Relaxed structures from a DFT study of an O vacancy near the interface of amorphous SiO2 on amorphous InGaZnO4

They can include metastable forms and reference structures, such as a clean host or a free molecule. Learned potentials proposed many of the starting structures, and made any amorphous part.

A periodic cell (Ga20In20O149Si35Zn20, charge +2), relaxed in r2SCAN:
244
Lattice="11 0 0 0 11 0 0 0 26.3236" pbc="T T T"
Si 9.315 10.095 0.15
O 4.702 10.251 0.171
O 7.621 9.946 0.262
O 6.707 1.874 0.373
O 9.758 0.533 0.638
O 4.631 3.711 0.556
Zn 0.439 5.746 0.601
O 1.615 7.414 0.553
Ga 6.268 0.151 0.715
Zn 8.809 2.147 0.66
O 2.146 2.444 0.707
O 1.962 10.308 0.739
In 5.413 5.759 0.847
O 9.523 5.983 1
O 10.018 8.969 1.127
O 6.572 7.484 1.193
In 8.575 7.543 1.839
Ga 0.88 8.732 1.784
Zn 2.952 3.845 1.914
In 1.681 0.922 2.068
O 1.044 4.68 2.204
O 8.992 3.206 2.263
O 6.086 -0.001 2.547
O 4.325 5.405 2.622
Zn 4.719 9.469 2.741
O 2.997 8.527 2.811
Ga 10.657 3.583 2.881
O 3.438 0.039 3.113
O 6.086 3.028 3.096
O 0.175 7.449 3.072
O 0.757 10.147 3.13
O 0.338 1.925 3.28
Zn 3.312 6.823 3.4
O 3.058 2.661 3.486
In 4.851 1.488 3.598
Zn 7.863 2.46 3.603
O 8.343 8.578 3.604
Ga 5.601 4.649 3.795
Zn 7.35 10.206 3.871
Zn 0.77 5.823 3.989
O 7.003 5.802 4.024
Ga 2.333 9.891 4.112
O 8.398 0.735 4.428
O 10.368 4.485 4.537
O 5.729 9.06 4.46
In 10.626 0.563 4.679
In 10.106 8.195 4.711
O 2.479 6.065 4.907
Zn 6.971 7.566 4.958
Ga 2.637 2.131 5.229
O 1.789 0.485 5.321
O 4.81 4.46 5.436
In 8.431 5.022 5.428
O 7.396 3.185 5.572
O 2.792 8.938 5.624
O 4.398 1.595 5.698
O 10.718 9.809 5.79
O 8.709 7.044 5.858
O 0.269 6.953 6.046
Zn 4.806 9.003 6.165
O 10.252 1.841 6.346
O 1.95 3.522 6.285
Ga 3.237 4.948 6.278
Zn 10.936 3.673 6.402
In 8.149 1.393 6.526
Ga 1.954 7.496 6.492
Ga 5.761 3.533 6.758
O 6.227 7.849 6.998
O 8.13 10.415 7.184
In 1.976 10.46 7.219
O 9.507 4.806 7.298
O 3.102 6.373 7.416
Ga 10.06 6.674 7.484
Ga 4.545 0.935 7.602
O 6.196 1.795 7.556
O 6.699 4.93 7.635
Zn 10.021 9.832 7.615
O 4.267 10.116 7.61
O 4.101 3.843 7.866
Ga 7.524 8.823 7.9
O 2.76 1.298 7.951
O 1.618 8.591 8.085
O 9.237 8.143 8.299
Ga 2.437 3.029 8.406
Zn 10.46 1.668 8.489
O 8.572 2.245 8.49
Zn 5.726 6.58 8.467
O 0.328 10.959 8.479
Ga 8.017 4.056 8.649
O 0.595 3.29 8.717
O 0.42 6.181 8.741
Ga 6.751 1.491 9.448
In 2.322 6.986 9.391
O 4.365 7.649 9.508
O 4.983 0.756 9.631
O 6.869 9.181 9.588
Ga 10.816 4.724 9.651
In 4.774 9.63 9.813
O 6.633 3.323 9.894
Zn 4.834 4.083 9.863
O 8.985 4.949 9.941
Zn 0.921 9.686 10.041
O 3.112 3.017 10.199
O 6.309 6.142 10.43
O 3.52 5.538 10.55
O 2.843 10.156 10.739
O 7.643 0.709 10.829
O 10.304 10.395 10.864
In 3.143 1.153 11.045
In 8.367 9.654 10.968
O 1.394 8.026 11.059
Ga 7.95 5.87 11.243
O 0.555 5.001 11.315
Ga 4.786 6.738 11.338
O 9.765 2.534 11.405
Zn 2.37 4.271 11.511
O 8.964 7.342 11.667
Ga 10.579 0.933 11.885
In 7.739 2.628 11.86
O 1.275 1.655 11.98
O 4.776 8.537 12.025
O 5.681 2.494 12.3
In 0.155 6.938 12.354
Zn 10.561 3.87 12.6
O 7.604 4.638 12.568
In 2.708 8.954 12.758
O 7.595 9.505 12.887
O 3.594 1.121 13.097
O 4.579 5.745 13.061
O 9.913 0.076 13.435
O 2.469 4.187 13.437
O 2.201 6.885 13.362
Si 5.113 1.552 13.532
Ga 5.759 9.213 13.546
O 10.228 5.53 13.63
Zn 8.523 7.907 13.584
O 5.929 0.149 13.659
O 10.423 8.415 13.693
O 1.365 10.2 13.735
Zn 7.901 0.195 13.895
In 5.972 4.251 13.907
Si 3.124 5.642 13.887
In 1.897 2.08 14.022
O 8.208 2.116 14.016
O 10.843 2.711 14.123
Si 10.84 9.911 14.155
O 6.616 7.738 14.372
O 4.072 9.222 14.509
O 5.13 2.564 14.763
Si 9.461 2.578 14.977
Si 9.756 5.486 15.183
O 8.645 6.682 15.389
O 9.08 4.06 15.52
O 3.427 5.657 15.47
O 6.364 5.308 15.554
Si 6.988 6.75 15.622
O 10.377 10.046 15.716
O 2.095 2.061 15.993
O 0.031 5.719 16.125
Si 4.037 9.704 16.084
O 9.725 1.573 16.209
O 5.381 10.585 16.267
O 7.891 10.798 16.414
O 2.733 10.552 16.482
Si 9.503 0.032 16.654
O 4.383 3.739 17.04
Si 3.585 5.121 17.004
O 6.63 7.449 17.026
Si 2.454 1.026 17.149
O 4.184 8.47 17.101
Si 6.506 0.187 17.237
O 6.3 1.784 17.388
O 2.084 4.963 17.61
Si 0.571 5.531 17.629
Si 4.954 2.538 17.93
Si 5.24 7.512 17.868
O 3.776 1.428 18.017
O 4.455 6.111 17.953
O 1.239 0.941 18.211
O 9.888 10.787 18.189
O 0.562 7.011 18.29
O 10.58 4.563 18.479
O 6.479 10.521 18.715
Si 10.894 0.733 19.054
O 10.043 2.092 19.287
O 5.719 8.072 19.32
O 5.357 3.127 19.394
O 2.6 8.087 19.628
Si 1.137 7.393 19.736
Si 10.333 3.6 19.754
Si 5.86 9.598 19.888
O 4.335 9.969 20.318
O 3.126 4.085 20.39
O 0.258 0.063 20.469
O 0.155 8.429 20.496
Si 4.702 3.892 20.637
O 1.288 6.045 20.609
O 0.66 3.51 20.663
O 9.128 4.16 20.716
O 5.291 5.39 20.877
Si 3.329 8.834 20.873
Si 1.766 4.584 21.073
O 6.706 9.735 21.255
Si 0.605 9.752 21.328
O 2.177 9.603 21.71
O 4.058 7.682 21.779
O 4.929 3.034 21.993
Si 5.014 6.416 22.092
Si 8.819 3.98 22.289
O 7.512 3.075 22.531
O 6.471 6.966 22.507
O 1.921 4.659 22.678
O 10.83 9.837 22.727
O 6.055 0.844 22.794
Si 6.739 10.38 22.756
Si 6.079 2.438 22.945
O 8.898 8.062 22.915
O 10.134 3.396 23.027
O 8.555 5.414 23.096
O 8.319 10.636 23.063
O 4.362 5.548 23.337
Si 7.86 6.895 23.276
Si 9.429 9.527 23.411
Si 2.92 5.001 23.875
O 6.083 9.442 23.888
O 5.732 2.847 24.485
Si 10.563 3.369 24.589
O 2.335 6.262 24.738
O 0.73 2.272 24.811
O 2.967 3.63 24.772
O 7.595 6.936 24.896
O 9.686 9.559 25.003
O 2.856 9.011 25.06
O 2.983 0.845 25.152
O 10.907 4.856 25.207
Si 2.244 2.306 25.4
O 9.14 3.095 25.364
In 8.72 5.216 25.598
In 6.169 8.437 25.627
Si 2.767 7.498 25.681
Si 3.119 10.391 25.902
Si 5.926 3.179 26.045
O 4.331 7.215 26.12
O 6.868 4.516 26.26

A periodic cell (Ga20In20O149Si35Zn20, charge +2), relaxed in r2SCAN:
244
Lattice="11 0 0 0 11 0 0 0 26.3236" pbc="T T T"
O 4.553 10.337 0.001
O 6.756 4.663 0.092
Si 8.894 10.142 0.112
O 6.478 2.014 0.43
O 4.468 3.907 0.494
O 1.55 7.436 0.491
Ga 6.057 0.261 0.604
O 9.36 0.588 0.556
Zn 8.645 2.291 0.643
O 2.19 2.41 0.713
Zn 0.292 5.85 0.687
O 1.967 10.294 0.765
In 5.212 5.924 0.871
O 9.366 6.169 1.016
O 6.201 7.773 1.345
O 9.034 9.247 1.467
Zn 2.978 3.858 1.923
Ga 1.361 8.628 1.966
In 1.928 0.908 2.146
In 8.183 7.391 2.084
O 9.081 3.294 2.235
O 1.092 4.703 2.158
O 6.276 10.85 2.429
Zn 5.034 9.162 2.638
O 4.402 5.412 2.721
O 3.042 8.401 2.816
Ga 10.77 3.549 2.858
O 0.236 7.472 3.03
Zn 8.166 10.326 2.977
O 6.191 2.949 3.087
O 3.721 10.848 3.103
O 0.442 1.892 3.221
O 0.945 10.133 3.155
O 3.178 2.486 3.386
In 5.059 1.338 3.591
Zn 8.005 2.457 3.565
Ga 5.758 4.607 3.732
O 7.221 5.75 3.842
Zn 3.839 6.952 3.837
O 8.221 8.549 3.836
Zn 0.955 5.854 3.904
Ga 2.535 9.851 4.134
O 8.623 0.725 4.265
O 5.29 8.198 4.414
O 10.543 4.466 4.511
In 10.81 0.539 4.664
In 10.138 8.154 4.696
O 2.572 6.055 4.948
Zn 7.021 7.482 5.066
Ga 2.811 2.103 5.2
O 1.96 0.459 5.3
In 8.607 4.952 5.345
O 4.974 4.484 5.408
O 7.534 3.146 5.527
O 4.565 1.581 5.663
O 2.796 8.901 5.675
O 10.769 9.78 5.758
O 8.787 6.937 5.883
O 0.316 6.936 6.035
O 2.099 3.487 6.233
Zn 4.796 8.762 6.229
O 10.373 1.817 6.313
Ga 3.376 4.933 6.282
In 8.278 1.336 6.448
Zn 0.088 3.647 6.37
Ga 1.988 7.433 6.521
Ga 5.883 3.503 6.73
O 6.354 7.822 7.047
In 2.104 10.425 7.221
O 9.622 4.734 7.278
O 8.239 10.435 7.273
O 3.223 6.373 7.42
O 6.327 1.768 7.508
Ga 10.12 6.619 7.47
Ga 4.694 0.875 7.584
O 6.804 4.887 7.634
Zn 10.139 9.799 7.603
O 4.39 10.059 7.565
O 4.212 3.829 7.841
O 2.908 1.269 7.909
Ga 7.634 8.823 7.937
O 1.699 8.563 8.12
O 9.342 8.117 8.285
Zn 10.57 1.646 8.442
Ga 2.569 2.99 8.39
O 0.45 10.945 8.447
O 8.681 2.196 8.452
Zn 5.849 6.535 8.503
Ga 8.14 4.011 8.616
O 0.726 3.259 8.689
O 0.522 6.142 8.708
Ga 6.91 1.438 9.395
In 2.418 6.953 9.402
O 4.463 7.622 9.521
O 5.125 0.708 9.58
Ga 10.921 4.689 9.628
O 6.968 9.12 9.626
In 4.878 9.601 9.829
O 6.754 3.268 9.875
Zn 4.958 4.04 9.876
O 9.083 4.936 9.912
Zn 1.009 9.646 10.007
O 3.228 2.98 10.19
O 6.376 6.077 10.444
O 3.605 5.501 10.551
O 2.937 10.139 10.731
O 7.742 0.671 10.829
O 10.397 10.371 10.827
In 8.467 9.619 10.994
In 3.213 1.129 11.056
O 1.472 8.004 11.061
Ga 8.038 5.828 11.23
O 0.638 4.973 11.302
O 9.827 2.523 11.383
Ga 4.856 6.707 11.352
Zn 2.455 4.232 11.509
O 9.028 7.314 11.669
Ga 10.646 0.918 11.845
In 7.793 2.598 11.841
O 1.34 1.647 11.97
O 4.835 8.507 12.036
O 5.726 2.482 12.288
In 0.218 6.915 12.348
Zn 10.624 3.85 12.583
O 7.676 4.608 12.562
In 2.753 8.934 12.759
O 7.648 9.467 12.896
O 3.64 1.115 13.113
O 4.634 5.721 13.076
O 9.96 0.058 13.386
O 2.526 4.16 13.441
O 2.252 6.859 13.355
Si 5.166 1.543 13.528
O 5.978 0.134 13.621
O 10.284 5.51 13.62
Zn 8.57 7.875 13.596
Ga 5.798 9.2 13.557
O 10.475 8.399 13.678
O 1.407 10.19 13.738
Zn 7.951 0.175 13.861
In 6.046 4.235 13.909
Si 3.172 5.619 13.893
In 1.935 2.055 14.036
O 8.249 2.093 13.996
O 10.884 2.693 14.113
Si 10.874 9.901 14.136
O 6.637 7.747 14.414
O 4.09 9.222 14.504
O 5.197 2.551 14.761
Si 9.497 2.562 14.959
Si 9.788 5.468 15.166
O 8.671 6.664 15.364
O 9.104 4.044 15.492
O 3.439 5.66 15.481
O 6.391 5.299 15.563
Si 7.016 6.741 15.643
O 10.36 10.041 15.685
O 2.053 2.01 16.019
O 0.043 5.71 16.129
Si 4.05 9.71 16.078
O 9.746 1.564 16.198
O 5.366 10.639 16.216
O 7.884 10.812 16.407
O 2.729 10.517 16.515
Si 9.5 0.026 16.639
Si 3.582 5.143 17.023
O 4.348 3.742 17.055
O 6.683 7.414 17.068
O 4.257 8.485 17.094
Si 6.489 0.214 17.206
Si 2.435 0.99 17.185
O 6.291 1.81 17.375
O 2.079 5.017 17.637
Si 0.549 5.543 17.646
Si 4.937 2.538 17.931
Si 5.28 7.517 17.888
O 3.77 1.416 18.021
O 4.469 6.128 17.961
O 9.883 10.771 18.172
O 1.24 0.902 18.281
O 0.481 7.025 18.306
O 10.559 4.551 18.475
O 6.409 10.535 18.671
Si 10.859 0.71 19.08
O 10.004 2.077 19.287
O 5.723 8.099 19.345
O 5.348 3.112 19.399
O 2.511 8.157 19.614
Si 1.082 7.399 19.747
Si 10.284 3.591 19.751
Si 5.827 9.642 19.885
O 4.299 9.972 20.346
O 3.074 3.981 20.36
O 0.138 0.017 20.509
O 1.313 6.018 20.547
Si 4.654 3.861 20.63
O 0.093 8.374 20.583
O 0.604 3.489 20.662
O 9.096 4.184 20.724
O 5.174 5.385 20.849
Si 3.252 8.864 20.878
Si 1.734 4.548 21.031
O 6.719 9.905 21.206
Si 0.512 9.724 21.394
O 2.102 9.625 21.731
O 3.944 7.669 21.756
O 4.903 3.034 22.001
Si 4.917 6.418 22.06
Si 8.767 4.028 22.3
O 6.388 6.972 22.416
O 7.49 3.077 22.509
O 1.875 4.644 22.63
O 10.743 9.801 22.811
Si 6.662 10.412 22.76
O 6.036 0.898 22.945
Si 6.056 2.499 22.985
O 8.818 8.032 22.99
O 10.092 3.501 23.065
O 8.422 5.435 23.133
O 8.224 10.572 23.22
O 4.293 5.557 23.328
Si 7.712 6.912 23.286
Si 9.356 9.474 23.534
O 5.844 9.376 23.668
Si 2.843 5.001 23.84
O 5.722 3.048 24.492
Si 10.426 3.49 24.649
O 2.211 6.278 24.648
O 2.853 3.632 24.74
O 7.347 6.979 24.896
O 2.745 0.852 25.044
O 0.557 2.382 24.956
O 2.678 9.047 24.957
O 9.6 9.436 25.153
O 8.957 3.234 25.347
O 10.757 4.971 25.283
Si 2.115 2.335 25.408
In 5.924 8.554 25.501
In 8.581 5.345 25.633
Si 2.631 7.529 25.563
Si 2.966 10.422 25.801
O 4.206 7.281 25.982
Si 5.804 3.351 26.069
O 7.255 10.154 26.096

A periodic cell (Ga20In20O149Si35Zn20, charge +2), relaxed in r2SCAN:
244
Lattice="11 0 0 0 11 0 0 0 26.3236" pbc="T T T"
Si 9.312 10.059 0.155
O 4.654 10.241 0.24
O 7.64 10.037 0.259
O 6.656 1.859 0.402
Zn 0.454 5.704 0.506
O 1.59 7.375 0.534
Zn 8.704 2.156 0.642
O 4.552 3.674 0.604
Ga 6.207 0.133 0.745
O 9.84 0.532 0.652
O 1.942 2.369 0.665
O 1.897 10.271 0.719
In 5.4 5.768 0.924
O 9.545 5.918 0.962
O 6.665 7.461 1.162
O 9.984 8.971 1.158
In 0.807 0.805 1.579
Zn 2.84 3.695 1.904
In 8.664 7.45 1.915
Ga 0.979 8.617 1.902
O 8.999 3.205 2.212
O 1.042 4.7 2.158
O 6.149 10.922 2.591
O 4.365 5.526 2.686
O 2.706 8.528 2.836
Zn 4.668 9.439 2.779
Ga 10.64 3.655 2.867
O 6.091 3.033 3.094
O 10.958 7.423 3.068
O 0.629 10.214 3.099
O 0.342 1.986 3.209
O 3.592 10.971 3.245
Zn 7.749 10.38 3.501
In 4.847 1.514 3.606
Zn 7.876 2.593 3.628
O 3.202 2.861 3.593
O 8.23 8.595 3.62
Zn 3.645 7.053 3.681
Ga 5.591 4.663 3.789
O 7.104 5.728 3.926
Zn 0.851 5.879 3.889
Ga 2.253 10.037 4.064
O 5.163 8.287 4.322
O 8.503 0.858 4.373
O 10.39 4.544 4.517
In 10.689 0.678 4.713
In 10.035 8.237 4.774
O 2.454 6.168 4.918
Zn 6.887 7.503 4.878
Ga 2.673 2.226 5.23
O 1.794 0.599 5.318
In 8.449 5.06 5.442
O 4.868 4.617 5.475
O 7.405 3.213 5.578
O 2.627 9.046 5.625
O 4.443 1.727 5.745
O 10.687 9.883 5.774
O 8.618 7.095 5.856
O 0.202 7.013 6.094
Zn 4.653 8.837 6.156
O 1.972 3.599 6.31
Ga 3.244 5.039 6.261
O 10.259 1.939 6.352
Zn 10.969 3.764 6.398
In 8.164 1.438 6.527
Ga 1.889 7.554 6.492
Ga 5.739 3.553 6.756
O 6.201 7.876 6.973
O 8.126 10.452 7.14
In 1.978 10.51 7.21
O 9.521 4.858 7.304
O 3.097 6.471 7.397
O 4.29 10.121 7.536
Ga 4.573 0.939 7.577
O 6.221 1.819 7.575
O 6.714 4.938 7.649
Ga 10.054 6.708 7.55
Zn 10.014 9.89 7.616
Ga 7.505 8.859 7.841
O 4.112 3.914 7.878
O 2.792 1.325 7.96
O 1.608 8.646 8.136
O 9.221 8.198 8.296
Ga 2.47 3.064 8.4
O 0.329 0.017 8.453
Zn 10.483 1.728 8.484
O 8.593 2.269 8.495
Zn 5.763 6.592 8.465
O 0.628 3.329 8.725
Ga 8.019 4.065 8.665
O 0.423 6.217 8.782
In 2.345 7.009 9.395
Ga 6.76 1.492 9.453
O 4.393 7.651 9.501
O 6.873 9.201 9.546
O 4.997 0.748 9.614
Ga 10.835 4.738 9.671
In 4.781 9.633 9.779
O 6.648 3.325 9.911
Zn 4.856 4.105 9.863
O 9.001 4.958 9.947
Zn 0.943 9.671 10.002
O 3.143 3.027 10.201
O 6.324 6.145 10.438
O 3.528 5.555 10.554
O 2.86 10.156 10.715
O 7.668 0.706 10.823
O 10.324 10.375 10.83
In 8.384 9.631 10.926
In 3.159 1.152 11.024
O 1.421 8.027 11.08
O 0.576 4.997 11.332
Ga 7.964 5.871 11.254
Ga 4.8 6.741 11.345
O 9.787 2.532 11.396
Zn 2.397 4.273 11.515
O 8.983 7.343 11.66
Ga 10.595 0.917 11.848
In 7.761 2.635 11.853
O 1.289 1.641 11.966
O 4.78 8.532 12.03
O 5.708 2.482 12.307
In 0.177 6.93 12.363
Zn 10.589 3.854 12.608
O 7.615 4.638 12.574
In 2.717 8.95 12.756
O 7.595 9.494 12.842
O 3.613 1.11 13.081
O 4.59 5.737 13.066
O 9.928 0.066 13.402
O 2.482 4.176 13.44
O 2.212 6.876 13.38
Si 5.128 1.542 13.533
Ga 5.768 9.209 13.544
O 10.232 5.52 13.626
Zn 8.535 7.915 13.575
O 5.944 0.139 13.672
O 10.434 8.41 13.69
O 1.378 10.2 13.738
Zn 7.92 0.194 13.812
In 5.982 4.242 13.91
Si 3.135 5.63 13.894
In 1.909 2.054 14.009
O 8.223 2.106 14.004
O 10.858 2.695 14.131
Si 10.848 9.909 14.144
O 6.646 7.755 14.384
O 4.084 9.215 14.514
O 5.134 2.556 14.764
Si 9.47 2.564 14.975
Si 9.762 5.473 15.18
O 8.659 6.673 15.398
O 9.084 4.046 15.514
O 6.369 5.314 15.549
O 3.438 5.638 15.478
Si 7.004 6.751 15.627
O 10.366 10.044 15.698
O 2.118 2.045 15.979
O 0.044 5.696 16.117
Si 4.046 9.691 16.09
O 9.717 1.559 16.21
O 5.382 10.579 16.288
O 2.735 10.532 16.486
O 7.891 10.773 16.461
Si 9.5 0.017 16.656
Si 3.594 5.108 17.013
O 6.641 7.44 17.037
Si 2.465 1.012 17.14
O 4.394 3.727 17.059
O 4.192 8.455 17.107
Si 6.507 0.174 17.263
O 6.308 1.773 17.413
O 2.09 4.955 17.618
Si 0.574 5.512 17.624
Si 4.956 2.52 17.946
Si 5.248 7.5 17.875
O 3.782 1.408 18.017
O 4.463 6.099 17.962
O 1.25 0.945 18.203
O 9.917 10.759 18.183
O 0.547 6.991 18.289
O 10.579 4.542 18.468
O 6.462 10.517 18.748
Si 10.909 0.718 19.043
O 10.044 2.068 19.274
O 5.719 8.059 19.332
O 5.335 3.095 19.423
O 2.582 8.065 19.632
Si 10.315 3.578 19.739
Si 1.114 7.381 19.735
Si 5.843 9.583 19.91
O 4.316 9.94 20.336
O 3.1 4.093 20.392
O 0.282 0.059 20.462
O 0.133 8.426 20.485
O 1.252 6.042 20.625
O 0.627 3.51 20.673
Si 4.669 3.865 20.656
O 9.077 4.117 20.674
O 5.291 5.349 20.904
Si 3.311 8.801 20.882
Si 1.736 4.581 21.078
Si 0.597 9.741 21.322
O 6.675 9.72 21.29
O 2.159 9.565 21.726
O 4.035 7.643 21.785
O 4.855 3 22.018
Si 5.001 6.387 22.105
Si 8.759 3.955 22.246
O 7.434 3.086 22.527
O 6.45 6.964 22.516
O 1.901 4.646 22.684
O 10.807 9.845 22.713
O 6.022 0.831 22.831
Si 6.714 10.37 22.787
O 8.884 8.062 22.923
Si 6.019 2.427 22.969
O 10.061 3.335 22.981
O 8.545 5.401 23.037
O 8.296 10.634 23.084
Si 7.857 6.873 23.254
O 4.352 5.516 23.351
Si 9.415 9.529 23.406
Si 2.904 4.976 23.882
O 6.075 9.439 23.938
O 5.678 2.831 24.516
Si 10.512 3.315 24.531
O 0.682 2.208 24.725
O 2.92 3.6 24.78
O 2.336 6.237 24.753
O 7.605 6.888 24.875
O 9.7 9.584 25.001
O 10.862 4.795 25.146
O 2.87 8.992 25.079
O 2.956 0.822 25.153
O 9.099 3.032 25.333
Si 2.181 2.27 25.368
In 8.673 5.165 25.598
In 6.202 8.385 25.64
Si 2.772 7.477 25.698
Si 3.09 10.378 25.927
Si 5.845 3.168 26.08
O 4.339 7.203 26.141
O 6.807 4.492 26.289

A periodic cell (Ga20In20O149Si35Zn20), relaxed in r2SCAN:
244
Lattice="11 0 0 0 11 0 0 0 26.3236" pbc="T T T"
O 7.59 9.979 0.218
Si 9.287 10.084 0.151
O 4.676 10.29 0.165
O 6.68 1.893 0.396
Zn 0.473 5.763 0.54
O 1.561 7.459 0.509
O 9.715 0.54 0.589
O 4.606 3.753 0.551
Ga 6.234 0.163 0.722
Zn 8.801 2.163 0.654
O 2.125 2.506 0.694
O 1.974 10.398 0.753
In 5.406 5.798 0.917
O 9.577 5.963 0.992
O 6.669 7.453 1.166
O 9.973 8.992 1.164
Zn 2.967 3.914 1.935
Ga 0.896 8.723 1.877
In 8.663 7.476 1.956
In 1.757 0.995 2.116
O 9.014 3.271 2.212
O 1.068 4.746 2.178
O 6.074 10.875 2.558
O 4.289 5.461 2.666
Zn 4.598 9.404 2.673
O 2.682 8.496 2.823
Ga 10.671 3.657 2.859
O 6.052 3.033 3.078
O 10.941 7.483 3.09
O 0.685 10.248 3.137
O 3.469 10.978 3.184
O 0.386 2.026 3.291
O 3.09 2.601 3.417
Zn 7.655 10.377 3.545
Zn 7.86 2.592 3.571
In 4.916 1.428 3.678
Zn 3.635 7.032 3.692
O 8.2 8.597 3.675
Ga 5.595 4.665 3.778
O 7.066 5.764 3.925
Zn 0.827 5.928 3.88
Ga 2.245 9.902 4.126
O 8.486 0.869 4.347
O 5.117 8.302 4.287
O 10.391 4.57 4.512
In 10.652 0.633 4.667
In 10.004 8.243 4.816
O 2.433 6.165 4.936
Zn 6.854 7.524 4.883
Ga 2.619 2.197 5.179
O 1.786 0.554 5.326
O 4.804 4.562 5.439
In 8.45 5.062 5.401
O 7.367 3.234 5.573
O 4.376 1.724 5.744
O 2.631 8.992 5.686
O 10.713 9.872 5.823
O 8.597 7.084 5.919
O 0.175 7.001 6.129
Zn 4.663 8.872 6.127
O 10.238 1.909 6.343
O 1.94 3.563 6.267
Zn 10.931 3.74 6.339
Ga 3.202 5.008 6.262
In 8.124 1.425 6.477
Ga 1.862 7.516 6.539
Ga 5.72 3.55 6.737
O 6.162 7.857 6.962
O 8.098 10.446 7.15
In 1.917 10.501 7.214
O 9.48 4.829 7.318
O 3.038 6.402 7.442
O 4.278 10.117 7.543
Ga 4.535 0.939 7.574
O 6.182 1.81 7.559
Ga 9.993 6.7 7.56
Zn 9.968 9.899 7.635
O 6.654 4.929 7.677
Ga 7.477 8.838 7.816
O 4.076 3.883 7.872
O 2.76 1.288 8.019
O 1.613 8.636 8.184
O 9.185 8.2 8.347
Zn 10.455 1.725 8.43
Ga 2.442 3.041 8.405
O 0.294 0.007 8.493
O 8.551 2.244 8.478
Zn 5.728 6.577 8.457
Ga 8.011 4.056 8.628
O 0.611 3.316 8.729
O 0.365 6.231 8.819
Ga 6.768 1.472 9.419
In 2.32 6.969 9.42
O 4.371 7.625 9.516
O 6.832 9.18 9.525
O 4.992 0.742 9.63
Ga 10.814 4.72 9.665
In 4.748 9.622 9.726
Zn 4.842 4.083 9.83
O 6.637 3.304 9.914
O 8.979 4.897 9.969
Zn 0.937 9.636 9.986
O 3.129 3.012 10.211
O 6.326 6.144 10.455
O 3.526 5.531 10.578
O 2.855 10.128 10.74
O 7.668 0.69 10.815
In 8.376 9.6 10.853
O 10.329 10.309 10.874
In 3.167 1.128 11.008
O 1.415 8.004 11.106
O 0.567 4.969 11.335
Ga 7.96 5.846 11.252
Ga 4.797 6.727 11.342
O 9.79 2.493 11.411
Zn 2.388 4.249 11.521
O 8.998 7.303 11.667
Ga 10.599 0.877 11.834
In 7.755 2.642 11.803
O 1.291 1.601 11.977
O 4.769 8.499 12.052
O 5.72 2.479 12.336
In 0.162 6.904 12.362
Zn 10.587 3.822 12.603
O 7.622 4.622 12.588
In 2.711 8.931 12.738
O 7.582 9.472 12.783
O 3.621 1.097 13.083
O 4.59 5.718 13.086
O 9.944 0.052 13.421
O 2.203 6.854 13.397
Si 5.132 1.526 13.545
O 2.483 4.154 13.455
Zn 8.531 7.917 13.545
Ga 5.77 9.196 13.525
O 10.237 5.487 13.636
O 5.953 0.123 13.674
Zn 7.931 0.193 13.682
O 10.426 8.385 13.711
O 1.384 10.164 13.772
In 5.982 4.216 13.901
Si 3.133 5.613 13.899
In 1.91 2.029 14.002
O 8.226 2.089 13.993
O 10.865 2.684 14.146
Si 10.85 9.883 14.158
O 6.677 7.771 14.403
O 4.092 9.208 14.518
O 5.135 2.531 14.784
Si 9.467 2.538 14.968
Si 9.763 5.442 15.182
O 8.669 6.642 15.417
O 9.082 4.018 15.525
O 6.36 5.312 15.536
O 3.428 5.636 15.489
Si 7.018 6.738 15.625
O 10.371 10.021 15.716
O 2.12 2.022 15.98
O 0.049 5.665 16.119
Si 4.059 9.684 16.085
O 9.714 1.54 16.212
O 5.382 10.588 16.291
O 2.746 10.514 16.506
O 7.898 10.749 16.497
Si 9.502 0 16.661
Si 3.598 5.111 17.017
O 6.66 7.415 17.046
Si 2.477 0.999 17.143
O 4.394 3.728 17.061
O 4.216 8.448 17.102
Si 6.512 0.176 17.261
O 6.32 1.778 17.406
O 2.099 4.96 17.638
Si 0.579 5.508 17.625
Si 4.967 2.521 17.94
Si 5.266 7.494 17.875
O 3.795 1.407 18.016
O 4.471 6.098 17.969
O 1.273 0.933 18.22
O 9.935 10.752 18.189
O 0.54 6.998 18.271
O 10.593 4.538 18.477
O 6.452 10.532 18.748
Si 10.925 0.709 19.049
O 10.071 2.064 19.278
O 5.731 8.066 19.328
O 5.353 3.099 19.413
O 2.577 8.084 19.608
Si 1.116 7.386 19.716
Si 10.343 3.573 19.75
Si 5.847 9.591 19.907
O 4.315 9.945 20.323
O 3.125 4.082 20.398
O 0.285 0.047 20.471
O 0.136 8.418 20.486
O 1.273 6.035 20.579
O 0.663 3.505 20.672
Si 4.699 3.868 20.654
O 9.111 4.11 20.681
O 5.307 5.358 20.88
Si 3.312 8.805 20.866
Si 1.763 4.589 21.076
Si 0.596 9.73 21.335
O 6.689 9.739 21.271
O 4.043 7.641 21.746
O 2.163 9.557 21.719
O 4.908 3.007 22.008
Si 5.023 6.4 22.084
Si 8.799 3.962 22.261
O 7.489 3.062 22.512
O 6.471 6.979 22.47
O 1.921 4.709 22.672
O 10.816 9.832 22.726
O 6.046 0.834 22.828
Si 6.73 10.368 22.782
O 8.896 8.06 22.877
Si 6.065 2.431 22.971
O 10.112 3.379 22.998
O 8.548 5.416 22.998
O 8.314 10.628 23.07
Si 7.865 6.883 23.238
O 4.375 5.544 23.33
Si 9.418 9.511 23.42
Si 2.921 5.036 23.881
O 6.082 9.409 23.891
O 5.73 2.861 24.5
Si 10.547 3.389 24.564
O 2.36 6.314 24.721
O 0.723 2.301 24.782
O 2.956 3.661 24.755
O 7.609 6.908 24.849
O 9.669 9.514 25.008
O 2.977 0.892 25.125
O 10.897 4.882 25.142
O 2.836 9.06 25.063
O 9.129 3.115 25.344
Si 2.228 2.342 25.401
In 8.705 5.225 25.639
Si 2.759 7.549 25.697
In 6.212 8.423 25.654
Si 3.1 10.446 25.903
Si 5.906 3.207 26.069
O 4.319 7.267 26.161
O 6.852 4.536 26.27
